Relaxed surfaces of Lu2TiO5 (Ama2)

Miller indices refer to the conventional cell with roughly a = 10.3 Å, b = 10.8 Å, c = 4.0 Å. A slab's termination, or an adsorbate's site, needn't be the most stable one. Unless it was free, the lattice is the bulk crystal's, which may come from another functional.

A (011) slab (12 Lu, 30 O and 6 Ti atoms), relaxed in r2SCAN with the first 16 atoms held:
48
Lattice="5.7337 0 0 0 10.3035 0 0 0 24.981" pbc="T T F"
O 1.378 0.936 11.388
O 1.378 4.216 11.388
O 1.558 7.728 11.487
Ti 2.631 2.576 11.714
Lu 2.884 5.859 11.948
Lu 2.884 9.596 11.948
O 3.831 1.261 12.262
O 3.831 3.891 12.262
O 4.837 6.413 12.639
O 4.837 9.042 12.639
Lu 0.023 0.707 13.025
Lu 0.023 4.445 13.025
Ti 0.367 7.728 13.015
O 1.325 2.576 13.549
O 1.526 6.088 13.593
O 1.526 9.367 13.593
O 2.897 1.032 7.622
O 2.897 4.12 7.622
O 3.126 7.728 7.815
Lu 4.23 5.796 8.178
Lu 4.23 9.659 8.178
Ti 3.843 2.576 8.284
O 5.235 1.27 8.575
O 5.235 3.882 8.575
O 0.541 6.413 8.728
O 0.541 9.043 8.728
Lu 1.416 0.695 9.226
Lu 1.416 4.457 9.226
Ti 1.806 7.728 9.197
O 2.724 2.576 9.777
O 2.96 6.042 9.797
O 2.96 9.413 9.797
O 5.616 0.843 15.131
O 5.616 4.308 15.131
O 0.14 7.728 15.095
Ti 1.091 2.576 15.688
Lu 1.431 5.869 15.749
Lu 1.431 9.586 15.749
O 2.314 1.255 16.205
O 2.314 3.897 16.205
O 3.362 6.42 16.336
O 3.362 9.035 16.336
Ti 4.755 7.728 16.578
Lu 4.364 0.644 16.764
Lu 4.364 4.508 16.764
O 5.455 2.576 17.073
O 5.687 6.198 17.312
O 5.687 9.258 17.312

A (110) slab (12 Lu, 30 O and 6 Ti atoms), relaxed in r2SCAN:
48
Lattice="4.0243 0 0 0 14.8817 0 0 0 26.0418" pbc="T T F"
O 0.04 14.704 7.732
O 1.95 2.023 7.881
Ti 1.803 0.275 8.15
Lu 0.001 12.422 8.133
O 2.018 13.001 8.299
O 0.038 10.358 8.69
O 1.991 5.962 8.867
Lu 1.991 3.785 9.06
Lu 4.005 6.452 9.568
O 4.002 4.131 9.651
O 1.859 0.208 9.964
O 4.016 12.449 10.264
Ti 0.064 10.216 10.447
O 0.012 8.364 10.563
Lu 2.006 12.97 10.664
O 1.983 10.704 10.951
O 1.967 3.569 11.301
O 4.017 5.863 11.633
Ti 0.071 4.006 11.705
Lu 1.976 1.292 11.754
O 3.987 1.948 12.026
O 2.062 14.079 12.489
Lu 4.014 7.78 12.737
O 4.012 10.03 12.67
Lu 2.001 10.362 13.305
O 2 8.111 13.372
O 0.049 4.063 13.552
O 1.974 1.311 14.016
Lu 3.988 1.967 14.288
Ti 2.084 14.136 14.337
O 2.005 12.279 14.409
O 3.979 14.572 14.741
O 3.996 7.438 15.09
Lu 4.018 5.171 15.378
O 2.024 9.777 15.479
Ti 2.076 7.925 15.595
O 2.004 5.692 15.777
O 3.871 3.052 16.078
O 1.99 14.01 16.391
Lu 1.993 11.689 16.474
Lu 4.003 14.356 16.982
O 4.004 12.179 17.174
O 2.05 7.783 17.352
O 0.006 5.14 17.743
Ti 3.815 2.985 17.892
Lu 2.013 5.719 17.909
O 3.962 1.236 18.161
O 2.052 3.438 18.31

A (001) slab (24 Lu, 60 O and 12 Ti atoms), relaxed in r2SCAN with the first 32 atoms held:
96
Lattice="10.3035 0 0 0 10.738 0 0 0 25.465" pbc="T T F"
Ti 2.576 1.853 11.644
Ti 7.728 8.885 11.644
O 1.261 0.538 11.736
O 3.891 0.538 11.736
O 6.413 10.2 11.736
O 9.042 10.2 11.736
Lu 5.859 1.534 11.774
Lu 9.596 1.534 11.774
O 7.728 2.937 11.809
O 0.936 3.141 11.779
O 4.216 3.141 11.779
O 6.088 7.597 11.779
O 9.367 7.597 11.779
O 2.576 7.801 11.809
Lu 0.707 9.204 11.774
Lu 4.445 9.204 11.774
Ti 7.728 3.516 13.657
O 6.413 4.831 13.748
O 9.042 4.831 13.748
O 1.261 5.907 13.748
O 3.891 5.907 13.748
Ti 2.576 7.222 13.657
O 6.088 2.228 13.791
O 9.367 2.228 13.791
O 2.576 2.432 13.821
Lu 0.707 3.835 13.787
Lu 4.445 3.835 13.787
Lu 5.859 6.903 13.787
Lu 9.596 6.903 13.787
O 7.728 8.306 13.821
O 0.936 8.51 13.791
O 4.216 8.51 13.791
O 1.269 0.453 7.663
O 3.883 0.453 7.663
O 1.06 3.002 7.732
O 4.092 3.002 7.732
O 6.212 7.736 7.732
O 9.243 7.736 7.732
O 6.421 10.285 7.663
O 9.035 10.285 7.663
Lu 5.802 1.583 7.768
Lu 9.654 1.583 7.768
Lu 0.65 9.155 7.768
Lu 4.502 9.155 7.768
O 7.728 2.738 7.857
O 2.576 8 7.857
Ti 2.576 1.854 7.989
Ti 7.728 8.884 7.989
Ti 7.728 3.461 9.628
Ti 2.576 7.277 9.628
O 6.008 2.197 9.74
O 9.447 2.197 9.74
Lu 0.708 3.851 9.729
Lu 4.444 3.851 9.729
O 6.41 4.797 9.667
O 9.045 4.797 9.667
O 1.259 5.941 9.667
O 3.893 5.941 9.667
Lu 5.86 6.887 9.729
Lu 9.596 6.887 9.729
O 0.857 8.541 9.74
O 4.295 8.541 9.74
O 2.576 2.391 9.795
O 7.728 8.347 9.795
O 7.728 3.008 15.673
O 2.576 7.73 15.673
Lu 5.881 1.524 15.844
Lu 9.574 1.524 15.844
O 0.814 3.189 15.795
O 4.338 3.189 15.795
O 5.965 7.549 15.795
O 9.49 7.549 15.795
Lu 0.73 9.214 15.844
Lu 4.422 9.214 15.844
O 1.252 0.579 15.86
O 3.9 0.579 15.86
Ti 2.576 1.905 15.864
Ti 7.728 8.833 15.864
O 6.404 10.159 15.86
O 9.051 10.159 15.86
Ti 7.728 3.547 17.468
Ti 2.576 7.191 17.468
O 2.576 2.651 17.645
O 7.728 8.087 17.645
O 6.229 2.376 17.797
O 9.226 2.376 17.797
Lu 0.647 3.784 17.771
Lu 4.504 3.784 17.771
O 6.418 4.925 17.839
O 9.037 4.925 17.839
O 1.267 5.813 17.839
O 3.885 5.813 17.839
Lu 5.799 6.954 17.771
Lu 9.656 6.954 17.771
O 1.077 8.362 17.797
O 4.075 8.362 17.797

A (320) slab (16 Lu, 40 O and 8 Ti atoms), relaxed in r2SCAN:
64
Lattice="4.0243 0 0 2.0122 19.1206 0 0 0 26.6234" pbc="T T F"
O 4.081 2.9 7.64
O 1.955 8.947 8.251
O 4.09 6.733 8.42
O 1.978 13.038 8.387
O 2.031 0.163 8.506
Lu 4.033 1.162 8.609
Ti 1.784 7.243 8.78
Lu 4.047 4.45 8.972
Lu 1.979 10.911 9.01
Lu 3.991 13.641 8.971
O 2.041 5.171 9.376
O 4 15.832 9.424
O 3.989 11.4 9.524
Ti 3.899 17.678 9.506
O 2.054 18.002 9.683
O 3.954 2.496 10.305
O 1.813 7.546 10.595
O 4.028 13.487 11.093
O 1.949 11.135 11.264
O 4.032 17.754 11.387
O 4.048 4.871 11.463
Lu 2.029 5.578 11.549
Ti 4.121 11.643 11.591
Lu 4.035 15.473 11.861
Lu 2.017 18.212 11.963
Ti 3.929 2.974 12.055
Lu 1.959 8.954 12.127
O 3.97 9.698 12.274
O 2.023 15.968 12.358
O 4.037 1.131 12.53
O 2.051 3.429 12.479
O 2.086 7.02 13.256
O 4.098 12.101 13.368
O 4.063 15.691 14.145
O 2.025 17.989 14.093
O 4.035 3.152 14.266
O 1.958 9.422 14.349
Lu 3.971 10.166 14.496
Ti 1.917 16.146 14.568
Lu 4.029 0.909 14.661
Lu 2.023 3.648 14.763
Ti 2.108 7.477 15.032
Lu 4.041 13.543 15.074
O 2.019 1.367 15.236
O 2.036 14.25 15.16
O 3.961 7.985 15.359
O 2.016 5.634 15.531
O 3.825 11.575 16.029
O 1.942 16.624 16.319
O 4.066 1.119 16.941
Ti 1.887 1.442 17.117
O 1.977 7.72 17.1
O 1.988 3.289 17.199
O 4.053 13.95 17.247
Lu 3.991 8.21 17.613
Lu 1.979 5.48 17.652
Lu 2.035 14.671 17.652
Ti 3.796 11.878 17.844
Lu 2.021 17.959 18.015
O 4.043 18.958 18.117
O 3.99 6.082 18.236
O 2.078 12.387 18.203
O 3.967 10.174 18.372
O 2.069 16.221 18.983
